Relaxed structures from a DFT study of the asymmetric 52.2° grain boundary (5 -11 3)/(-5 -9 7) (Σ31) in fcc Rh

They can include metastable forms and reference structures, such as a clean host or a free molecule. Learned potentials proposed many of the starting structures, and made any amorphous part.

A form of the boundary (Rh204), relaxed in r2SCAN:
204
Lattice="9.3096 0 -0.0059 0.7758 9.6586 -0.0087 1.7402 -2.0575 31.7124" pbc="T T T"
Rh 7.76 6.101 0.129
Rh 3.103 6.106 0.165
Rh 8.536 8.656 0.439
Rh 3.882 8.659 0.459
Rh 8.537 1.571 0.748
Rh 3.876 1.562 0.773
Rh 4.654 4.12 1.075
Rh 9.309 4.121 1.074
Rh 0.778 6.665 1.38
Rh 5.431 6.664 1.374
Rh 1.557 9.223 1.68
Rh 6.209 9.22 1.673
Rh 1.546 2.122 2.021
Rh 6.201 2.117 1.982
Rh 2.322 4.669 2.318
Rh 6.977 4.658 2.275
Rh 3.1 7.211 2.6
Rh 7.759 7.213 2.561
Rh 7.773 0.143 2.845
Rh 3.101 0.114 2.9
Rh 3.879 2.687 3.212
Rh 8.536 2.688 3.205
Rh 4.646 5.23 3.531
Rh 9.311 5.228 3.522
Rh 5.432 7.776 3.815
Rh 10.103 7.785 3.805
Rh 0.776 0.678 4.138
Rh 5.431 0.688 4.117
Rh 6.198 3.24 4.427
Rh 1.538 3.251 4.478
Rh 6.974 5.777 4.663
Rh 2.32 5.793 4.773
Rh 7.811 8.391 4.91
Rh 3.124 8.333 5.006
Rh 3.117 1.264 5.312
Rh 7.785 1.264 5.297
Rh 3.867 3.808 5.69
Rh 8.515 3.813 5.697
Rh 9.325 6.337 5.97
Rh 4.606 6.354 6.052
Rh 5.41 8.908 6.299
Rh 10.068 8.897 6.315
Rh 0.74 1.82 6.644
Rh 5.401 1.822 6.626
Rh 6.178 4.352 6.883
Rh 7.045 6.993 6.869
Rh 1.523 4.379 6.99
Rh 2.222 6.917 7.195
Rh 2.332 -0.172 7.294
Rh 6.981 -0.175 7.27
Rh 3.064 2.347 7.725
Rh 7.707 2.344 7.718
Rh 3.838 4.871 8.194
Rh 8.515 4.903 8.159
Rh 6.106 6.095 8.831
Rh 8.705 7.466 8.812
Rh 3.994 7.54 8.885
Rh 1.577 8.765 9.153
Rh 6.254 8.782 9.184
Rh 7.883 0.488 9.539
Rh 0.887 1.811 9.463
Rh 5.539 1.811 9.524
Rh 3.241 0.49 9.558
Rh 3.189 3.112 10.127
Rh 7.868 3.12 10.099
Rh 10.189 4.394 10.228
Rh 5.492 4.294 10.411
Rh 3.162 5.696 10.633
Rh 7.859 5.686 10.675
Rh 10.189 6.974 10.942
Rh 5.494 7.013 11.078
Rh 3.168 8.297 11.306
Rh 7.855 8.297 11.274
Rh 4.752 -0.035 11.604
Rh 9.416 -0.029 11.558
Rh 2.394 1.271 11.903
Rh 7.051 1.279 11.884
Rh 9.412 2.578 12.135
Rh 4.724 2.548 12.208
Rh 2.399 3.896 12.493
Rh 7.063 3.883 12.511
Rh 4.723 5.183 12.828
Rh 9.402 5.185 12.77
Rh 2.405 6.489 13.114
Rh 7.068 6.497 13.128
Rh 9.401 7.816 13.388
Rh 4.723 7.826 13.454
Rh 1.629 -0.547 13.731
Rh 6.295 -0.543 13.717
Rh 3.947 0.762 14.05
Rh 8.621 0.782 13.994
Rh 1.627 2.081 14.318
Rh 6.287 2.074 14.321
Rh 8.623 3.384 14.623
Rh 3.956 3.376 14.652
Rh 1.639 4.689 14.939
Rh 6.287 4.69 14.94
Rh 8.634 5.999 15.216
Rh 3.964 6.004 15.251
Rh 1.642 7.298 15.561
Rh 6.294 7.308 15.562
Rh 8.634 8.614 15.816
Rh 3.947 8.619 15.887
Rh 5.511 0.267 16.15
Rh 10.163 0.276 16.151
Rh 3.172 1.575 16.496
Rh 7.842 1.57 16.461
Rh 5.518 2.884 16.772
Rh 10.166 2.885 16.773
Rh 3.183 4.19 17.089
Rh 7.85 4.198 17.059
Rh 5.518 5.501 17.391
Rh 10.179 5.493 17.394
Rh 3.185 6.792 17.717
Rh 7.859 6.812 17.662
Rh 5.511 8.117 17.995
Rh 10.176 8.121 17.981
Rh 7.082 -0.252 18.258
Rh 2.405 -0.242 18.324
Rh 4.737 1.077 18.584
Rh 9.4 1.085 18.598
Rh 2.404 2.39 18.942
Rh 7.083 2.392 18.883
Rh 4.743 3.691 19.2
Rh 9.406 3.678 19.219
Rh 7.082 5.026 19.504
Rh 2.393 4.996 19.577
Rh 4.754 6.295 19.827
Rh 9.412 6.303 19.808
Rh 7.053 7.609 20.108
Rh 2.389 7.603 20.154
Rh 3.95 -0.722 20.438
Rh 8.638 -0.723 20.406
Rh 6.312 0.562 20.634
Rh 1.616 0.6 20.77
Rh 3.946 1.888 21.036
Rh 8.644 1.878 21.078
Rh 6.313 3.28 21.301
Rh 1.616 3.18 21.484
Rh 3.937 4.454 21.613
Rh 8.616 4.462 21.584
Rh 6.266 5.763 22.187
Rh 10.919 5.763 22.249
Rh 3.923 7.086 22.173
Rh 8.564 7.084 22.154
Rh 5.551 -1.208 22.528
Rh 10.228 -1.191 22.559
Rh 7.811 0.034 22.826
Rh 3.1 0.108 22.899
Rh 5.699 1.479 22.881
Rh 7.967 2.703 23.518
Rh 3.291 2.671 23.553
Rh 4.098 5.231 23.994
Rh 8.741 5.227 23.987
Rh 4.824 7.75 24.442
Rh 9.473 7.746 24.418
Rh 9.583 0.657 24.517
Rh 10.283 3.195 24.722
Rh 4.76 0.582 24.843
Rh 5.628 3.222 24.829
Rh 6.404 5.753 25.086
Rh 11.065 5.755 25.068
Rh 1.737 -1.323 25.397
Rh 6.396 -1.334 25.412
Rh 2.481 1.237 25.742
Rh 7.199 1.22 25.659
Rh 3.29 3.762 26.015
Rh 7.938 3.766 26.021
Rh 4.021 6.31 26.415
Rh 8.689 6.311 26.4
Rh 8.682 -0.759 26.706
Rh 3.995 -0.817 26.802
Rh 9.485 1.781 26.939
Rh 4.831 1.797 27.049
Rh 10.267 4.323 27.234
Rh 5.608 4.334 27.285
Rh 6.375 6.886 27.595
Rh 11.029 6.896 27.573
Rh 1.703 -0.211 27.907
Rh 6.374 -0.202 27.897
Rh 2.494 2.346 28.19
Rh 7.159 2.344 28.181
Rh 3.269 4.886 28.507
Rh 7.926 4.888 28.5
Rh 8.704 7.461 28.812
Rh 4.033 7.432 28.867
Rh 8.706 0.363 29.112
Rh 4.046 0.361 29.15
Rh 4.828 2.916 29.436
Rh 9.484 2.906 29.393
Rh 5.604 5.457 29.729
Rh 10.259 5.453 29.691
Rh 5.597 -1.645 30.038
Rh 10.248 -1.649 30.032
Rh 6.374 0.91 30.337
Rh 11.027 0.909 30.332
Rh 2.496 3.453 30.638
Rh 7.151 3.455 30.636
Rh 7.93 6.012 30.938
Rh 3.268 6.003 30.964
Rh 3.269 -1.081 31.273
Rh 7.923 -1.085 31.252
Rh 8.702 1.469 31.547
Rh 4.046 1.474 31.583
